Relaxed structures: Mo0.75W0.25Se2 on WSeS

In the stack, the two sheets are strained by up to about 3% to share a cell.

The stack (Mo9S13Se37W16), relaxed in r2SCAN+rVV10:
75
Lattice="11.5666 0 0 -5.7833 10.017 0 0 0 24.0234" pbc="T T F"
Se 6.673 0.257 6.989
Se 3.559 1.027 6.989
Se 0.445 1.798 6.988
Se 8.898 2.568 6.989
Se 5.783 3.339 6.988
Se 2.669 4.11 6.989
Se -0.445 4.88 6.988
Se 8.008 5.651 6.989
Se 4.894 6.421 6.989
Se 1.78 7.192 6.988
Se -1.335 7.962 6.988
Se -4.448 8.732 6.989
Se 4.004 9.503 6.989
W 0 0 8.701
W 8.452 0.77 8.701
W 5.338 1.541 8.701
W 2.225 2.312 8.701
W -0.889 3.081 8.7
W 7.564 3.852 8.701
W 4.45 4.624 8.701
W 1.335 5.394 8.699
W -1.78 6.164 8.7
W 6.673 6.935 8.702
W 3.559 7.706 8.701
W 0.444 8.477 8.7
W -2.67 9.247 8.701
S 6.67 0.257 10.244
S 3.56 1.028 10.244
S 0.448 1.799 10.241
S 8.899 2.566 10.243
S 5.784 3.339 10.245
S 2.671 4.112 10.238
S -0.443 4.878 10.235
S 8.008 5.648 10.242
S 4.893 6.423 10.242
S 1.777 7.194 10.236
S -1.337 7.96 10.239
S -4.448 8.732 10.244
S 4.002 9.504 10.243
Se 2.239 0.172 13.709
Se 8.023 0.169 13.709
Se -0.657 1.84 13.708
Se 5.128 1.839 13.708
Se 2.237 3.504 13.714
Se 8.02 3.512 13.709
Se -0.657 5.181 13.716
Se 5.13 5.175 13.707
Se -3.544 6.849 13.71
Se 2.241 6.848 13.715
Se -0.65 8.521 13.71
Se 5.128 8.516 13.709
Mo 0.307 0.175 15.361
Mo 6.091 0.165 15.362
W 3.201 1.838 15.361
Mo 8.991 1.84 15.362
Mo 0.306 3.503 15.363
Mo 6.09 3.514 15.362
W -2.583 5.179 15.362
Mo 3.208 5.177 15.363
Mo 6.09 6.843 15.361
Mo 0.308 6.854 15.363
Mo -2.575 8.518 15.361
W 3.202 8.518 15.361
Se 2.239 0.171 17.012
Se 8.022 0.168 17.012
Se -0.654 1.839 17.014
Se 5.127 1.839 17.012
Se 2.239 3.507 17.012
Se 8.022 3.511 17.012
Se -0.656 5.178 17.012
Se 5.129 5.178 17.014
Se -3.545 6.846 17.012
Se 2.239 6.85 17.012
Se -0.654 8.517 17.015
Se 5.127 8.517 17.012
